Relaxed structures: F-43m GaP(110) on Cc Cu2SnS3(010)

2 cells of GaP(110) on 1 of Cu2SnS3(010), with [1-12] along [100]; the film is strained by −0.3% and −0.7% in the plane and +0.4% along its normal. The learned potential PET-MAD placed the film on the substrate, for up to three pairs of terminations. DFT then relaxed up to 6 Å on each side of the interface, with the rest of the substrate held and the rest of the film rigid, and the same atoms of each slab alone.

The interface (16 Cu, 20 Ga, 20 P, 24 S and 8 Sn atoms), relaxed in r2SCAN+rVV10:
88
Lattice="6.6126 0 0 2.2248 6.2501 0 0 0 53.76" pbc="T T F"
S 6.773 2.388 6.625
S 4.476 5.657 6.569
Sn 4.722 3.402 7.246
Cu 0.351 0.284 7.301
S 7.672 5.451 8.54
Cu 7.722 3.141 8.571
Cu 5.477 6.211 8.564
S 3.245 2.287 8.769
Sn 2.301 6.194 10.45
S 6.593 2.453 10.492
Cu 4.387 3.19 10.547
S 4.591 5.476 10.556
Cu 3.283 0.071 12.453
S 3.483 2.352 12.491
Sn 1.195 3.088 12.587
S 7.705 5.59 12.552
S 4.395 5.463 14.255
Cu 0.053 0.058 14.399
Cu 4.472 3.183 14.37
S 6.589 2.338 14.514
S 3.286 2.465 16.216
Sn 5.614 6.213 16.181
Cu 7.702 3.196 16.316
S 7.902 5.477 16.278
Cu 6.589 0.071 18.186
S 6.789 2.352 18.224
Sn 4.502 3.088 18.32
S 4.399 5.59 18.285
S 7.702 5.463 19.988
Cu 3.36 0.058 20.132
Cu 1.166 3.183 20.102
S 3.283 2.338 20.246
S 6.592 2.465 21.949
Sn 2.308 6.213 21.914
Cu 4.396 3.196 22.048
S 4.595 5.477 22.01
Cu 3.295 0.07 23.915
S 3.494 2.346 23.954
Sn 1.209 3.076 24.038
S 7.702 5.578 24.019
S 4.397 5.46 25.714
Cu 4.457 3.182 25.847
Cu 0.058 0.067 25.862
S 6.578 2.345 25.951
S 3.291 2.459 27.697
S 7.803 5.436 27.693
Sn 5.47 6.243 27.7
Cu 7.686 3.118 27.8
P 6.572 2.334 29.567
Ga 6.461 0.03 29.695
Ga 4.369 3.006 29.699
P 4.257 5.372 29.726
P 3.161 2.277 31.584
Ga 7.544 3.025 31.558
P 7.595 5.381 31.578
Ga 5.404 6.189 31.628
P 6.481 2.272 33.52
Ga 4.271 3.042 33.514
P 4.278 5.391 33.525
Ga 8.681 6.179 33.511
P 3.172 2.271 35.446
Ga 7.576 3.049 35.446
P 7.59 5.396 35.446
Ga 5.382 6.174 35.446
P 6.478 2.271 37.375
Ga 4.269 3.049 37.375
P 4.284 5.396 37.375
Ga 8.688 6.174 37.375
P 3.172 2.271 39.304
Ga 7.576 3.049 39.304
P 7.59 5.396 39.304
Ga 5.382 6.174 39.304
P 6.478 2.271 41.233
Ga 4.269 3.049 41.233
P 4.284 5.396 41.233
Ga 8.688 6.174 41.233
Ga 7.586 3.062 43.134
Ga 5.392 6.187 43.134
P 3.188 2.287 43.174
P 7.607 5.412 43.174
P 6.475 2.278 45.066
P 4.281 5.403 45.066
Ga 4.264 3.056 45.159
Ga 8.683 6.181 45.159
Ga 3.464 0.151 46.614
Ga 1.27 3.276 46.614
P 3.301 2.371 47.221
P 7.72 5.496 47.221

The strained slab of F-43m GaP(110) alone (20 Ga and 20 P atoms), relaxed in r2SCAN+rVV10:
40
Lattice="6.6126 0 0 2.2248 6.2501 0 0 0 32" pbc="T T F"
P 6.609 2.367 7.111
P 4.416 5.492 7.111
Ga 0.164 0.15 7.726
Ga 4.582 3.275 7.726
Ga 7.567 3.051 9.17
Ga 5.373 6.176 9.17
P 3.167 2.273 9.262
P 7.585 5.399 9.262
P 6.494 2.291 11.157
Ga 4.278 3.065 11.197
P 4.3 5.416 11.157
Ga 8.696 6.19 11.197
P 3.167 2.28 13.104
Ga 7.571 3.058 13.104
P 7.585 5.405 13.104
Ga 5.377 6.183 13.104
P 6.473 2.28 15.033
Ga 4.264 3.058 15.033
P 4.279 5.405 15.033
Ga 8.683 6.183 15.033
P 3.167 2.28 16.962
Ga 7.571 3.058 16.962
P 7.585 5.405 16.962
Ga 5.377 6.183 16.962
P 6.473 2.28 18.891
Ga 4.264 3.058 18.891
P 4.279 5.405 18.891
Ga 8.683 6.183 18.891
P 3.183 2.297 20.832
Ga 7.581 3.071 20.792
P 7.602 5.422 20.832
Ga 5.387 6.196 20.792
P 6.47 2.288 22.724
P 4.276 5.413 22.724
Ga 4.259 3.065 22.817
Ga 8.678 6.19 22.817
Ga 3.459 0.16 24.272
Ga 1.265 3.285 24.272
P 3.296 2.381 24.879
P 7.715 5.506 24.879

The interface (16 Cu, 20 Ga, 20 P, 24 S and 8 Sn atoms), relaxed in r2SCAN+rVV10:
88
Lattice="6.6126 0 0 2.2248 6.2501 0 0 0 56" pbc="T T F"
S 7.853 5.85 6.568
Cu 5.997 5.852 7.554
Sn 6.596 0.063 8.648
S 6.681 2.545 8.801
S 4.474 5.455 8.967
Cu 4.704 3.302 9.456
Cu 5.567 6.237 10.821
S 3.438 2.267 10.909
Sn 1.182 3.097 10.927
S 7.761 5.602 10.864
S 4.395 5.463 12.609
Cu 4.472 3.183 12.723
Cu 0.053 0.058 12.753
S 6.589 2.338 12.867
Sn 5.614 6.213 14.535
S 3.286 2.465 14.57
S 7.902 5.477 14.631
Cu 7.702 3.196 14.669
Cu 6.589 0.071 16.54
S 6.789 2.352 16.578
S 4.399 5.59 16.639
Sn 4.502 3.088 16.674
S 7.702 5.463 18.342
Cu 3.36 0.058 18.486
Cu 1.166 3.183 18.456
S 3.283 2.338 18.6
S 6.592 2.465 20.303
Sn 2.308 6.213 20.268
Cu 4.396 3.196 20.402
S 4.595 5.477 20.364
Cu 3.283 0.071 22.273
S 3.483 2.352 22.31
Sn 1.195 3.088 22.407
S 7.705 5.59 22.372
S 4.395 5.463 24.075
Cu 0.053 0.058 24.218
Cu 4.472 3.183 24.189
S 6.58 2.333 24.32
S 3.312 2.452 26.046
Sn 5.581 6.197 26.028
Cu 1.132 3.154 26.103
S 7.871 5.435 26.067
Cu 0.265 0.304 27.503
S 6.77 2.446 28.03
S 4.419 5.61 28.135
Sn 4.443 3.122 28.187
S 3.271 2.13 30.041
Cu 1.095 2.45 30.044
P 4.372 5.343 31.682
P 6.48 2.174 31.849
Ga 4.302 3.04 31.997
Ga 2.337 6.174 32.286
Ga 5.303 6.035 33.736
P 3.137 2.131 33.816
Ga 7.546 2.896 33.814
P 7.519 5.241 33.835
P 6.434 2.137 35.748
Ga 4.223 2.918 35.746
P 4.251 5.267 35.723
Ga 8.649 6.041 35.764
P 3.124 2.134 37.673
Ga 7.528 2.912 37.673
P 7.543 5.259 37.673
Ga 5.334 6.037 37.673
P 6.43 2.134 39.602
Ga 4.222 2.912 39.601
P 4.236 5.259 39.602
Ga 8.641 6.037 39.601
P 3.124 2.134 41.53
Ga 7.528 2.912 41.53
P 7.543 5.259 41.53
Ga 5.334 6.037 41.53
P 6.43 2.134 43.459
Ga 4.222 2.912 43.459
P 4.236 5.259 43.459
Ga 8.641 6.037 43.459
P 3.141 2.15 45.401
Ga 7.538 2.925 45.36
P 7.56 5.275 45.401
Ga 5.344 6.05 45.36
P 6.428 2.141 47.293
P 4.234 5.266 47.293
Ga 4.216 2.919 47.386
Ga 8.635 6.044 47.386
Ga 3.417 0.014 48.84
Ga 1.223 3.139 48.84
P 3.253 2.234 49.447
P 7.672 5.359 49.447
